Relaxed surfaces of FeGeSi30 (P1)

Miller indices refer to the conventional cell with roughly a = 8.6 Å, b = 9.4 Å, c = 9.4 Å, alpha = 70.5°, beta = 68.6°, gamma = 68.6°. A slab's termination, or an adsorbate's site, needn't be the most stable one. Unless it was free, the lattice is the bulk crystal's, which may come from another functional.

A (010) slab (3 Fe, 3 Ge and 90 Si atoms), relaxed in r2SCAN+rVV10 with the first 40 atoms held:
96
Lattice="8.5745 0 0 -3.4306 8.7451 0 0 0 39.1239" pbc="T T F"
Ge 0.862 3.704 14.519
Si -0.033 5.908 14.491
Si 4.278 0.836 15.039
Si 1.704 7.384 15.039
Si 5.972 2.365 15.578
Si 5.062 4.55 15.632
Si -1.748 6.058 16.101
Si -2.589 8.25 16.098
Si 2.571 1.018 16.635
Si 1.791 3.248 16.69
Fe 3.424 4.706 17.164
Si 2.596 6.796 17.154
Si 6.858 1.836 17.681
Si 4.272 8.382 17.688
Si 0.002 3.359 18.232
Si -0.867 5.54 18.216
Si 3.433 0.485 18.748
Si 0.86 7.036 18.746
Si 4.242 4.22 19.197
Si 5.132 2.024 19.262
Si 5.981 5.709 19.795
Si 5.137 7.895 19.814
Si 1.711 0.665 20.347
Si 0.847 2.851 20.364
Si 2.557 4.376 20.857
Si 1.695 6.557 20.881
Si 6.007 1.509 21.387
Si 3.422 8.061 21.408
Si -1.742 5.197 21.933
Si -0.876 3.017 21.964
Si 2.535 0.151 22.482
Si -0.028 6.716 22.476
Ge 4.29 1.684 23.027
Si 3.395 3.888 22.999
Si 5.132 5.364 23.546
Si 4.276 7.561 23.546
Si 0.825 0.345 24.085
Si -0.085 2.53 24.14
Si 1.68 4.038 24.609
Si 0.839 6.23 24.606
Si 0.367 4.635 7.248
Si 2.547 5.338 7.247
Si 6.044 1.2 7.702
Si 2.37 7.57 8.087
Si -1.04 3.026 8.228
Fe 0.377 6.54 8.44
Si -1.448 5.374 8.693
Si -0.546 8.452 8.911
Si 4.213 1.705 9.07
Si 3.387 3.959 9.101
Si 5.068 5.435 9.786
Si 4.156 7.594 9.758
Si 0.877 0.264 10.12
Si 0.089 2.482 10.236
Si 0.813 6.254 10.633
Si 1.74 4.08 10.776
Si 5.109 1.194 11.267
Si 2.491 7.734 11.387
Si 6.873 2.668 11.799
Si 6.023 4.876 11.878
Si -0.826 6.39 12.338
Si -1.749 8.553 12.328
Si 3.404 1.331 12.887
Si 2.578 3.519 12.886
Si 4.272 5.031 13.459
Si 3.423 7.225 13.465
Si 7.678 2.17 13.963
Si 5.133 8.742 13.964
Si 5.202 1.215 25.208
Si 2.575 7.735 25.152
Si 6.031 4.758 25.646
Fe 6.847 2.67 25.669
Si -0.897 6.366 26.154
Si -1.74 8.565 26.198
Si 2.568 3.526 26.74
Si 3.418 1.323 26.755
Si 4.327 5.015 27.293
Si 3.463 7.209 27.266
Si 7.68 2.178 27.682
Si -3.425 8.739 27.833
Si 0.815 3.71 28.316
Si -0.039 5.913 28.263
Si 1.698 7.372 28.791
Si 4.157 0.774 28.913
Si 5.916 2.292 29.302
Si 5.313 4.563 29.449
Si -1.611 6.173 30.006
Si -2.653 8.366 30.045
Si 1.944 2.932 30.365
Si 3.232 4.835 30.41
Si 2.716 0.789 30.799
Si 2.176 6.775 31.037
Si 7.281 1.69 31.083
Si -0.005 3.68 31.304
Si -0.07 5.934 31.849
Ge 4.187 8.217 31.98

A (211) slab (3 Fe, 3 Ge and 90 Si atoms), relaxed in r2SCAN+rVV10 with the first 36 atoms held:
96
Lattice="10.8446 0 0 -0.0013 13.8278 0 0 0 26.9084" pbc="T T F"
Si 0.009 4.244 11.33
Si 5.441 4.28 11.324
Si 4.062 11.179 11.322
Si 9.485 11.161 11.331
Si 2.738 6.926 11.85
Si 8.12 6.917 11.84
Si 1.278 0.019 11.946
Si 6.783 0.004 11.852
Si 9.559 2.596 12.435
Si 4.093 2.68 12.406
Si 0.01 9.576 12.399
Si 5.419 9.575 12.37
Si 1.379 5.317 12.909
Si 6.798 5.321 12.933
Si 2.703 12.241 12.932
Si 8.153 12.256 12.917
Si 9.498 7.965 13.432
Fe 0.003 1.065 13.461
Si 5.437 1.065 13.46
Si 4.082 7.98 13.457
Si 2.706 3.71 13.983
Si 8.156 3.709 13.985
Si 1.375 10.634 14.003
Si 6.776 10.662 13.962
Si 0.01 6.378 14.504
Si 5.421 6.381 14.533
Si 4.068 13.294 14.521
Si 9.552 13.365 14.476
Si 1.301 2.089 14.983
Si 6.791 2.13 15.055
Si 2.739 9.033 15.066
Ge 8.12 9.04 15.066
Si 4.065 4.779 15.585
Si 9.486 4.797 15.576
Si 0.019 11.726 15.578
Si 5.431 11.69 15.584
Si 3.866 3.763 6.865
Si 8.602 12.825 7.577
Si 5.063 5.557 7.656
Si 9.227 8.893 7.948
Si 10.076 11.023 7.908
Si 0.413 1.778 7.977
Si 1.938 6.951 8.007
Si 1.98 0.109 8.31
Si 5.109 2.617 8.442
Si 3.825 8.141 8.638
Si 1.361 11.691 8.625
Si 2.686 4.85 8.742
Fe 5.766 7.047 8.92
Si 7.166 11.844 9.019
Si 9.598 0.509 9.114
Si 4.122 0.615 9.12
Si -0.001 7.625 9.142
Si 7.428 5.583 9.25
Si 1.308 3.192 9.656
Si 6.91 3.305 9.738
Si 2.787 10.071 9.666
Si 8.073 9.877 9.784
Si 9.562 5.925 10.208
Si 4.194 5.954 10.209
Si 5.408 12.794 10.236
Si 10.829 12.75 10.317
Si 8.212 1.579 10.734
Si 6.591 8.298 10.714
Ge 2.69 1.658 10.842
Si 1.372 8.563 10.809
Si 2.734 0.539 16.073
Si 1.378 7.388 16.098
Si 8.205 0.551 16.158
Si 6.568 7.635 16.221
Si 0.044 3.234 16.607
Si 5.408 3.152 16.681
Si 4.191 10.017 16.712
Si 9.588 10.059 16.739
Si 8.075 6.085 17.146
Si 6.918 12.655 17.168
Si 1.387 12.765 17.178
Si 2.783 5.875 17.258
Si 7.447 10.382 17.669
Si 4.025 1.559 17.785
Si 9.517 1.684 17.78
Si 0.024 8.348 17.765
Si 7.203 4.092 17.865
Fe 5.767 8.925 17.993
Si 2.738 11.159 18.218
Si 1.464 4.16 18.319
Si 3.835 7.822 18.262
Si 0.715 0.787 18.426
Si 5.103 13.392 18.407
Si 9.298 7.022 18.943
Si 1.957 9.038 18.896
Si 10.215 4.923 19
Si 5.108 10.424 19.267
Si 8.651 3.184 19.375
Ge 2.383 2.194 19.528
Si 3.944 12.24 20.055

A (1-11) slab (3 Fe, 3 Ge and 90 Si atoms), relaxed in r2SCAN+rVV10 with the first 32 atoms held:
96
Lattice="10.1458 0 0 4.3442 14.2002 0 0 0 26.3575" pbc="T T F"
Si 9.431 1.773 11.506
Si 7.982 5.351 11.538
Si 6.544 8.877 11.53
Si 5.071 12.444 11.498
Si 7.247 13.315 11.519
Si 1.443 2.674 11.552
Si 10.147 6.305 11.57
Si 8.761 9.711 11.574
Si 2.905 1.188 12.638
Si 5.076 2.084 12.625
Si 11.588 4.76 12.645
Si 3.63 5.616 12.647
Fe 10.143 8.285 12.629
Si 12.227 9.104 12.608
Si 8.707 11.832 12.629
Si 10.86 12.759 12.619
Si 8.7 1.475 13.728
Si 7.253 5.037 13.745
Si 3.609 7.693 13.732
Si 5.789 8.594 13.728
Ge 12.305 11.231 13.727
Si 4.37 12.145 13.723
Si 6.52 0.619 13.752
Si 5.087 4.135 13.758
Si 9.447 8.009 14.748
Si 8.691 3.542 14.843
Si 7.252 7.122 14.826
Si 5.81 10.665 14.838
Si 7.989 11.557 14.849
Si 0.002 0.002 14.851
Si 2.178 0.892 14.851
Si 10.876 4.44 14.86
Si 7.299 5.21 6.759
Si 3.841 7.062 7.101
Si 4.611 12.163 7.1
Si 7.202 0.018 7.153
Si 12.552 12.15 7.481
Si 8.862 1.563 7.59
Si 5.181 5.186 7.605
Si 5.692 8.253 7.63
Si 9.676 8.073 7.814
Si 8.502 3.764 8.136
Si 7.585 7.092 8.14
Fe 14.179 13.994 8.092
Si 5.807 10.511 8.171
Si 1.618 0.514 8.557
Si 10.642 4.469 8.683
Si 7.891 11.351 8.727
Si 5.897 0.238 9.196
Ge 2.123 2.84 9.217
Si 7.986 13.619 9.243
Si 4.334 3.827 9.29
Si 10.856 6.69 9.29
Si 2.955 7.358 9.292
Si 9.585 9.897 9.29
Si 11.632 11.04 9.352
Si 5.802 2.317 10.346
Si 13.803 13.944 10.3
Si 7.968 3.274 10.421
Si 6.568 6.837 10.358
Si 2.905 9.46 10.379
Si 5.081 10.361 10.448
Si 4.383 5.912 10.458
Si 11.618 13.069 10.5
Si 2.276 3.014 15.844
Si 10.865 6.536 15.947
Si 8.059 13.634 15.88
Si 5.792 0.603 16.046
Si 2.878 7.5 15.973
Si 9.401 10.035 15.997
Si 11.561 11.003 15.96
Si 4.518 3.742 16.075
Si 7.751 3.203 17.043
Si 4.319 5.94 17
Si 6.544 6.892 17.044
Si 13.052 9.602 17.102
Si 5.164 10.293 17.124
Si 11.584 13.153 17.057
Si 13.821 13.925 17.11
Fe 5.639 2.379 17.513
Si 9.65 1.978 17.642
Si 5.42 12.537 17.741
Si 1.669 2.729 18.143
Si 3.727 1.518 18.179
Ge 7.897 5.278 18.235
Si 10.217 6.245 18.249
Si 8.43 9.721 18.235
Si 7.536 13.378 18.202
Si 6.33 8.747 18.463
Si 2.049 4.985 18.713
Si 10.344 8.533 18.749
Si 10.85 11.727 18.736
Si 5.584 4.176 18.778
Si 12.139 9.817 19.282
Si 4.051 5.93 19.414
Si 8.694 11.739 19.428

A (1-11) slab (3 Fe, 3 Ge and 90 Si atoms), relaxed in r2SCAN+rVV10 with the first 32 atoms held:
96
Lattice="10.1458 0 0 4.3442 14.2002 0 0 0 26.3575" pbc="T T F"
Si 9.431 1.773 11.506
Si 7.982 5.351 11.538
Si 6.544 8.877 11.53
Si 5.071 12.444 11.498
Si 7.247 13.315 11.519
Si 1.443 2.674 11.552
Si 10.147 6.305 11.57
Si 8.761 9.711 11.574
Si 2.905 1.188 12.638
Si 5.076 2.084 12.625
Si 11.588 4.76 12.645
Si 3.63 5.616 12.647
Fe 10.143 8.285 12.629
Si 12.227 9.104 12.608
Si 8.707 11.832 12.629
Si 10.86 12.759 12.619
Si 8.7 1.475 13.728
Si 7.253 5.037 13.745
Si 3.609 7.693 13.732
Si 5.789 8.594 13.728
Ge 12.305 11.231 13.727
Si 4.37 12.145 13.723
Si 6.52 0.619 13.752
Si 5.087 4.135 13.758
Si 9.447 8.009 14.748
Si 8.691 3.542 14.843
Si 7.252 7.122 14.826
Si 5.81 10.665 14.838
Si 7.989 11.557 14.849
Si 0.002 0.002 14.851
Si 2.178 0.892 14.851
Si 10.876 4.44 14.86
Si 7.297 5.212 6.756
Si 3.834 7.06 7.096
Si 7.226 0.038 7.206
Si 4.618 12.154 7.159
Si 12.547 12.15 7.482
Si 8.882 1.594 7.576
Si 5.179 5.188 7.604
Si 5.69 8.244 7.625
Si 9.678 8.078 7.813
Si 8.507 3.782 8.141
Si 7.586 7.093 8.138
Fe 14.164 14.001 8.081
Si 5.826 10.491 8.188
Si 1.605 0.53 8.554
Si 10.65 4.488 8.673
Si 7.909 11.357 8.699
Si 5.877 0.246 9.215
Ge 2.12 2.849 9.216
Si 7.97 13.619 9.242
Si 4.332 3.83 9.289
Si 10.858 6.699 9.294
Si 2.958 7.361 9.292
Si 9.584 9.9 9.291
Si 11.635 11.033 9.358
Si 13.806 13.944 10.298
Si 5.801 2.327 10.351
Si 7.969 3.274 10.421
Si 6.569 6.837 10.357
Si 2.91 9.46 10.384
Si 4.383 5.914 10.458
Si 5.08 10.36 10.454
Si 11.618 13.07 10.497
Si 2.273 3.013 15.849
Si 10.863 6.536 15.948
Si 8.059 13.635 15.882
Si 5.793 0.603 16.048
Si 2.877 7.496 15.973
Si 9.4 10.035 15.996
Si 11.56 11.006 15.962
Si 4.52 3.732 16.074
Si 7.759 3.196 17.041
Si 4.315 5.932 16.995
Si 6.541 6.857 17.033
Si 13.045 9.597 17.102
Si 5.147 10.312 17.116
Si 11.589 13.157 17.057
Si 13.829 13.929 17.111
Fe 5.644 2.379 17.514
Si 9.659 1.979 17.649
Si 5.422 12.545 17.76
Si 3.735 1.521 18.188
Si 1.677 2.733 18.153
Ge 7.903 5.265 18.245
Si 8.456 9.742 18.248
Si 7.542 13.382 18.205
Si 10.218 6.248 18.252
Si 6.359 8.755 18.381
Si 2.047 4.99 18.724
Si 10.854 11.736 18.739
Si 5.59 4.169 18.781
Si 10.354 8.532 18.76
Si 12.145 9.826 19.285
Si 4.059 5.928 19.409
Si 8.701 11.756 19.448

A (012) slab (3 Fe, 3 Ge and 90 Si atoms), relaxed in r2SCAN+rVV10 with the first 34 atoms held:
96
Lattice="8.5745 0 0 3.4253 17.6537 0 0 0 26.8396" pbc="T T F"
Si 4.244 9.491 11.284
Si 5.135 13.987 11.341
Si 1.794 6.815 11.553
Si 2.559 11.132 11.576
Si 7.685 3.911 11.867
Si 8.58 8.331 11.857
Si 5.142 1.072 12.121
Si 5.974 5.508 12.108
Si 3.427 2.653 12.386
Si 6.026 15.869 12.471
Si 3.398 13.066 12.618
Si 4.29 17.467 12.664
Si 9.424 10.25 12.914
Si 10.257 14.658 12.902
Si 6.86 7.394 13.178
Si 7.702 11.837 13.181
Si 4.281 4.581 13.437
Si 5.135 8.968 13.418
Si 1.701 1.745 13.695
Si 2.573 6.168 13.688
Si 8.552 3.324 13.967
Si 11.138 16.558 13.965
Si 5.986 0.471 14.223
Si 8.492 13.804 14.231
Si 6.009 10.879 14.481
Fe 6.854 15.322 14.489
Ge 4.292 12.506 14.749
Si 3.436 8.063 14.764
Si 9.419 5.247 15.003
Si 10.288 9.651 15.017
Si 6.838 2.395 15.287
Si 7.705 6.815 15.299
Si 7.672 17.152 15.499
Si 5.138 3.995 15.555
Si 7.706 3.57 7.203
Si 10.722 17.279 7.369
Si 5.907 15.488 7.638
Si 8.592 1.557 7.757
Si 5.632 11.506 7.842
Si 5.417 0.641 8.126
Si 6.857 13.503 8.236
Si 8.747 5.343 8.403
Si 5.893 2.861 8.55
Si 2.466 6.193 8.666
Si 3.787 12.53 8.665
Si 6.886 17.242 8.913
Si 4.141 4.394 9
Si 1.793 1.242 9.209
Si 7.1 6.765 9.244
Si 4.303 14.715 9.195
Si 10.134 9.218 9.395
Si 10.344 11.591 9.386
Si 11.119 16.229 9.453
Si 7.805 8.911 9.709
Si 8.628 13.217 9.711
Fe 3.178 7.835 9.93
Si 6.015 10.468 9.959
Si 4.919 6.33 10.093
Si 2.604 3.184 10.277
Si 8.548 0.448 10.568
Si 6.771 2.051 10.72
Ge 9.458 4.798 10.677
Si 9.428 15.211 10.746
Si 6.855 12.361 11.081
Si 7.707 16.778 11.087
Si 5.186 14.539 15.744
Si 2.535 1.144 15.779
Si 2.577 11.554 16.111
Si 3.381 16.031 16.137
Si 9.37 13.131 16.305
Si 6.837 10.232 16.633
Si 6.195 5.763 16.712
Si 8.781 8.809 16.66
Si 3.41 2.996 16.927
Si 4.482 7.46 16.879
Si 1.581 4.53 17.146
Si 0.751 0.378 17.182
Fe 8.689 6.385 17.166
Si 10.268 14.964 17.444
Si 7.648 2.087 17.474
Si 7.498 12.301 17.573
Si 8.523 16.523 17.674
Si 2.497 6.592 17.785
Si 5.871 13.973 17.94
Si 3.647 10.636 18.089
Si 5.645 1.067 18.229
Si 7.856 4.414 18.158
Si 5.421 9.17 18.171
Si 2.538 0.086 18.652
Si 10.062 9.945 18.671
Si 3.894 12.856 18.681
Si 9.42 7.724 18.886
Si 9.234 12.045 19.037
Ge 3.791 2.148 19.216
Si 6.885 15.731 19.201
Si 10.632 13.891 19.556

A (11-1) slab (3 Fe, 3 Ge and 90 Si atoms), relaxed in r2SCAN+rVV10 with the first 32 atoms held:
96
Lattice="10.1462 0 0 -4.3485 14.2017 0 0 0 26.3494" pbc="T T F"
Si 10.138 -0.001 11.51
Si 7.96 0.899 11.504
Si 1.456 3.536 11.497
Si -0.724 4.424 11.508
Si 2.91 7.075 11.506
Si 0.72 7.947 11.511
Si 4.347 10.656 11.521
Si 2.168 11.57 11.625
Si 3.639 0.565 12.623
Si 1.466 1.464 12.598
Si 5.074 4.147 12.597
Si 2.898 5.01 12.624
Si 6.506 7.676 12.597
Si 4.34 8.576 12.61
Si -2.157 11.24 12.619
Si 5.806 12.13 12.622
Si 7.222 1.162 13.719
Si 5.059 2.074 13.716
Si 8.688 4.732 13.718
Si 6.515 5.619 13.72
Si 0.004 8.287 13.718
Si -2.177 9.159 13.701
Fe 1.447 11.831 13.729
Si -0.637 12.674 13.727
Si 8.663 2.66 14.826
Si 2.17 5.317 14.847
Si 0.002 6.209 14.833
Si 3.61 8.891 14.817
Si 1.443 9.843 14.778
Si 5.049 12.404 14.822
Si 2.834 13.246 14.784
Ge 0.728 1.777 14.852
Si 7.243 1.082 6.881
Si -2.454 9.426 6.956
Si -0.547 13.352 7.089
Si 5.103 1.055 7.634
Si 6.707 7.448 7.643
Si -0.472 8.431 7.611
Si 1.269 12.102 7.618
Si 5.274 12.326 7.807
Si 1.345 9.814 8.136
Si 3.177 13.288 8.115
Si 8.419 2.675 8.156
Si 7.922 4.996 8.162
Si -0.17 6.207 8.178
Si 0.4 1.864 8.575
Si 3.454 8.933 8.601
Si 1.99 5.485 8.68
Fe 6.02 5.888 8.865
Si 2.135 3.248 9.249
Si 3.892 6.732 9.225
Si -3.733 13.831 9.229
Si 4.358 2.457 9.326
Si 5.057 10.494 9.267
Si -1.479 13.148 9.26
Si 7.201 9.467 9.367
Si 5.812 4.106 10.308
Si 7.087 7.264 10.317
Si 4.376 0.316 10.432
Si -1.515 11.05 10.366
Si 2.201 13.574 10.351
Si 7.893 2.969 10.468
Si -0.811 6.542 10.484
Ge 0.671 10.091 10.487
Si 4.337 2.42 15.85
Si 3.657 6.796 15.889
Si 7.231 9.437 15.896
Si -1.467 13.053 15.946
Si 5.839 5.899 16.003
Si 5.033 10.336 15.997
Si -3.663 13.872 15.958
Si 2.157 3.295 16.065
Si 4.29 0.411 17.025
Si -1.473 10.961 17.012
Si 8.025 2.985 17.108
Si 5.773 3.798 17.087
Si -0.69 6.416 17.1
Si 7.29 7.409 17.1
Si 0.754 10.246 17.066
Si 2.005 13.5 17.075
Si 8.058 0.727 17.671
Si 0.867 8.042 17.698
Si -0.119 4.175 17.774
Si 3.011 7.283 18.129
Si 4.141 10.89 18.217
Si 5.723 13.918 18.227
Fe 1.811 3.422 18.269
Si 1.945 11.651 18.523
Si 4.696 8.746 18.735
Si -2.98 10.623 18.75
Si 1.14 1.536 18.904
Si 3.409 1.5 18.965
Si 4.361 3.607 19.023
Si 2.734 5.179 18.985
Ge 6.892 8.27 19.378
Si 5.62 12.058 19.625

A (021) slab (3 Fe, 3 Ge and 90 Si atoms), relaxed in r2SCAN+rVV10 with the first 34 atoms held:
96
Lattice="8.5745 0 0 -3.4332 17.6552 0 0 0 26.7372" pbc="T T F"
Si 4.272 15.796 11.239
Si 5.062 11.447 11.284
Si 5.135 0.991 11.468
Si 2.596 14.149 11.535
Si 2.559 3.82 11.732
Si 0.003 17.05 11.759
Si 0.85 2.246 12.034
Si -0.026 6.651 12.023
Si 6.835 5.058 12.279
Si 5.972 9.506 12.289
Si 4.278 7.907 12.554
Fe 3.424 12.322 12.551
Si 1.791 10.816 12.838
Si 0.86 15.126 12.814
Si 1.713 0.322 13.073
Si -0.867 13.56 13.071
Si 5.137 16.394 13.336
Si 7.702 3.163 13.356
Si 6.009 1.563 13.578
Si 5.135 5.982 13.612
Si 3.398 4.424 13.844
Si 2.571 8.836 13.865
Si 0.841 7.251 14.124
Si 0.002 11.657 14.136
Si -1.717 10.056 14.387
Si -2.593 14.468 14.373
Si 4.242 12.876 14.567
Si 3.422 17.307 14.653
Ge 4.292 2.507 14.93
Si 1.695 15.735 14.916
Si 2.538 0.901 15.192
Si 1.683 5.332 15.182
Si -0.082 3.784 15.498
Si -0.872 8.133 15.453
Si -0.079 6.94 7.404
Si -0.467 10.899 7.523
Si 4.68 15.143 7.747
Si 5.912 2.079 7.764
Si 0.828 8.958 7.899
Si 3.255 4.26 8.047
Si 2.94 17.095 8.002
Fe 3.784 2.204 8.214
Si 6.241 9.88 8.272
Si 0.933 5.061 8.495
Si 3.68 13.202 8.486
Si 1.942 1.121 8.72
Si 6.616 7.617 8.674
Si 7.667 3.442 8.814
Si 1.146 15.877 8.805
Si 4.828 6.063 9.022
Si 4.305 10.955 9.074
Si 2.621 9.288 9.322
Si 1.608 13.67 9.38
Si -0.089 12.038 9.563
Si -0.894 16.65 9.581
Si -2.629 15.001 9.794
Si 0.022 1.63 9.955
Si 6.867 0.043 10.235
Si 5.986 4.402 10.216
Si 4.23 2.82 10.296
Si 3.386 7.3 10.416
Si 1.634 5.718 10.676
Ge 0.813 10.139 10.727
Si -1.013 8.488 10.85
Si -1.78 13.035 10.894
Si 6.128 6.338 15.812
Si 5.238 11.05 15.79
Si 3.516 9.338 15.974
Si 2.632 13.834 15.972
Si 0.934 12.201 16.241
Si -0.006 16.661 16.236
Si 0.775 1.804 16.366
Si -1.741 15.102 16.468
Si 7.614 0.22 16.754
Si 5.287 3.192 17.071
Si 4.294 7.361 17.072
Fe 7.09 4.67 17.165
Si 1.696 10.177 17.307
Si 2.466 5.799 17.366
Si -0.008 8.521 17.62
Si -0.543 13.416 17.597
Si 0.131 6.091 17.671
Si 3.082 3.59 17.817
Si 5.284 16.16 17.913
Si 6.232 11.835 17.985
Si 5.94 1.184 18.116
Si 3.503 14.407 18.16
Si 7.743 2.961 18.395
Si 6.643 9.59 18.39
Si 0.614 17.195 18.491
Si 1.442 2.1 18.632
Si 1.216 14.942 18.559
Si 3.489 10.535 18.741
Si 4.742 8.581 19.067
Si -1.648 17.513 19.437
Ge 4.446 12.566 19.469

A (-112) slab (4 Fe, 4 Ge and 120 Si atoms), relaxed in r2SCAN+rVV10 with the first 48 atoms held:
128
Lattice="13.8265 0 0 -3.1933 14.5024 0 0 0 26.6738" pbc="T T F"
Si 0.517 5.206 11.032
Si 11.701 1.551 11.055
Si 4.81 6.632 11.24
Si 7.423 10.284 11.269
Si 3.719 0.821 11.448
Si -2.121 11.722 11.467
Si 7.987 2.292 11.649
Si 10.541 5.896 11.612
Si 1.07 7.334 11.849
Si 3.709 10.966 11.857
Si -0.012 1.426 12.11
Si 7.983 12.426 12.061
Si 4.262 2.972 12.244
Si 6.983 6.574 12.178
Si 11.153 8.03 12.433
Si 0.014 11.665 12.443
Si 10.111 2.234 12.642
Si 4.245 13.118 12.633
Ge 0.524 3.65 12.849
Si 3.209 7.292 12.837
Si 7.445 8.736 13.029
Si 10.125 12.455 13.074
Si 6.388 2.932 13.239
Si 0.502 13.814 13.241
Si 10.614 4.386 13.436
Si -0.54 7.989 13.433
Si 6.373 13.074 13.638
Si 3.715 9.432 13.65
Fe -0.001 0.002 13.838
Si 2.684 3.642 13.851
Si 6.922 5.081 14.015
Si 9.574 8.721 14.024
Si 0 10.129 14.237
Si 2.643 13.783 14.213
Si 10.129 0.706 14.421
Si 12.742 4.359 14.45
Si 3.198 5.797 14.649
Si 5.845 9.399 14.63
Si 10.112 10.87 14.831
Si -1.159 14.474 14.794
Si 6.389 1.409 15.031
Si 9.028 5.04 15.039
Si -0.525 6.501 15.242
Si 2.113 10.003 15.291
Si 12.302 0.649 15.359
Si 6.388 11.549 15.425
Si 2.645 2.105 15.614
Si 5.333 5.74 15.624
Si 3.423 1.006 7.226
Si 5.309 5.505 7.23
Si 13.25 1.79 7.683
Si 8.128 1.684 7.864
Si -1.459 11.253 7.904
Si 12.309 6.7 8.046
Si -0.07 13.165 8.009
Si 5.626 1.657 8.203
Si 3.282 6.277 8.198
Si 2.561 8.478 8.2
Si 10.094 11.799 8.195
Si 9.586 3.605 8.445
Si 10.041 6.038 8.401
Si 6.295 7.176 8.443
Si 1.681 2.209 8.503
Si 9.688 14.057 8.605
Si 8.499 7.713 8.653
Si 4.451 12.172 8.745
Si 5.825 3.907 8.921
Si -1.115 9.036 8.99
Si 1.964 12.461 9.053
Si 5.702 14.187 9.094
Si 11.812 3.033 9.218
Si 2.11 4.513 9.374
Fe 3.285 10.33 9.401
Si 4.577 8.311 9.552
Ge 9.124 9.881 9.568
Si -2.026 13.15 9.631
Si 5.413 0.127 9.971
Si 12.235 5.291 10.014
Si 1.057 8.835 9.977
Si 7.904 4.123 10.116
Si 7.883 13.96 10.171
Si 5.368 10.626 10.265
Si 1.614 0.883 10.466
Si 4.195 4.479 10.49
Fe 8.514 6.252 10.472
Si 11.205 9.583 10.701
Si 7.499 0.152 10.926
Si 1.565 11.013 10.852
Si 9.546 7.176 15.79
Si -1.577 10.857 15.804
Ge 2.696 12.236 15.941
Si 8.525 1.282 16.003
Si 12.774 2.822 16.2
Si 1.658 6.808 16.211
Si 8.475 11.398 16.387
Si 6.054 7.839 16.459
Si 4.756 2.041 16.67
Si -1.016 12.982 16.656
Si 9.05 3.415 16.789
Si 11.653 7.212 16.809
Si 4.767 12.048 17.114
Si 9.09 13.514 17.101
Fe 2.166 8.797 17.183
Si 1.068 2.774 17.269
Si 5.295 4.224 17.454
Si 8.169 7.656 17.632
Si -1.886 9.453 17.655
Si 1.145 12.857 17.67
Si 11.187 3.422 17.832
Si 4.158 8.004 17.794
Si 5.324 14.313 17.921
Si 1.414 5.062 17.985
Si 9.099 9.865 18.03
Si 0.236 8.629 18.235
Si -2.72 13.234 18.28
Si 10.778 0.151 18.425
Si 3.666 5.687 18.391
Si 1.604 10.597 18.438
Si 4.855 0.587 18.52
Si 7.453 3.86 18.45
Si 3.874 10.198 18.512
Si 0.045 1.051 18.598
Si 11.17 5.684 18.625
Si 6.991 1.408 18.75
Si -0.407 6.374 18.795
Si 10.775 10.85 19.308
Si 11.837 1.828 19.529
Ge 8.68 6.007 19.532

A (012) slab (3 Fe, 3 Ge and 90 Si atoms), relaxed in r2SCAN+rVV10 with the first 34 atoms held:
96
Lattice="8.5745 0 0 3.4253 17.6537 0 0 0 26.7595" pbc="T T F"
Si 5.225 4.484 11.261
Si 5.99 8.801 11.284
Si 2.541 1.58 11.575
Si 3.436 6 11.565
Si 0.831 3.177 11.816
Si 3.424 16.395 11.829
Si 6.857 0.322 12.094
Si 9.457 13.538 12.179
Si 6.828 10.735 12.326
Si 7.721 15.137 12.372
Si 4.281 7.919 12.622
Si 5.113 12.327 12.61
Si 1.716 5.063 12.886
Si 2.558 9.506 12.889
Si 7.711 2.25 13.146
Si 8.565 6.637 13.126
Si 6.004 3.837 13.396
Si 8.557 17.067 13.403
Si 3.408 0.993 13.675
Si 5.994 14.227 13.673
Si 3.348 11.473 13.939
Si 4.268 15.794 13.931
Si 9.44 8.548 14.189
Fe 10.285 12.991 14.197
Si 6.867 5.732 14.472
Ge 7.723 10.175 14.457
Si 4.275 2.916 14.711
Si 5.144 7.32 14.725
Si 1.694 0.065 14.995
Si 2.561 4.484 15.008
Si 11.103 14.822 15.207
Si 8.568 1.664 15.263
Si 8.652 12.145 15.475
Si 9.418 16.463 15.499
Si 3.344 0.52 7.296
Si 9.296 13.193 7.426
Si 8.965 9.254 7.667
Si 10.235 11.199 8.003
Si 3.704 2.773 8.071
Si 3.907 15.6 8.17
Si 1.084 0.202 8.253
Si 5.979 3.634 8.34
Si 7.075 10.266 8.362
Si 7.779 1.858 8.632
Si 10.191 15.065 8.579
Si 7.467 12.518 8.744
Si 8.41 16.817 8.818
Si 2.072 4.252 8.919
Si 5.02 6.762 9.074
Si 5.148 9.193 9.112
Si 5.666 14.087 9.148
Si 2.68 6.469 9.373
Si 3.444 10.845 9.438
Fe 6.631 5.338 9.588
Si 8.45 3.85 9.715
Si 9.421 8.037 9.665
Si 6.121 0.851 9.976
Si 6.863 15.776 10.279
Ge 4.359 2.463 10.41
Si 4.189 12.871 10.503
Si 5.12 17.329 10.512
Si 10.193 10.011 10.772
Si 11.063 14.497 10.773
Si 7.582 7.018 10.93
Si 8.461 11.717 10.942
Si 6.89 13.695 15.846
Si 6.083 9.171 15.92
Si 4.3 10.808 16.025
Si 3.484 6.382 16.062
Si 1.746 7.971 16.326
Si 6.843 0.708 16.513
Si 0.895 3.487 16.453
Si 7.724 5.083 16.525
Si 5.106 2.293 16.796
Si 7.746 15.649 16.942
Si 5.187 12.678 17.154
Si 6.02 17.302 17.163
Si 2.525 9.968 17.388
Si 3.506 14.328 17.357
Si 8.87 6.751 17.723
Si 9.399 11.607 17.674
Si 6.014 4.143 17.908
Si 3.98 16.531 17.945
Si 3.177 1.779 18.026
Si 7.072 8.291 18.078
Si 4.181 5.75 18.247
Si 10.006 13.846 18.251
Fe 1.351 2.907 18.542
Si 7.448 10.55 18.463
Si 1.857 4.965 18.703
Ge 7.322 0.122 18.836
Si 4.302 9.638 18.835
Si 7.817 2.906 18.982
Si 8.965 15.746 19.018
Si 5.587 11.583 19.215
Si 5.193 7.619 19.346
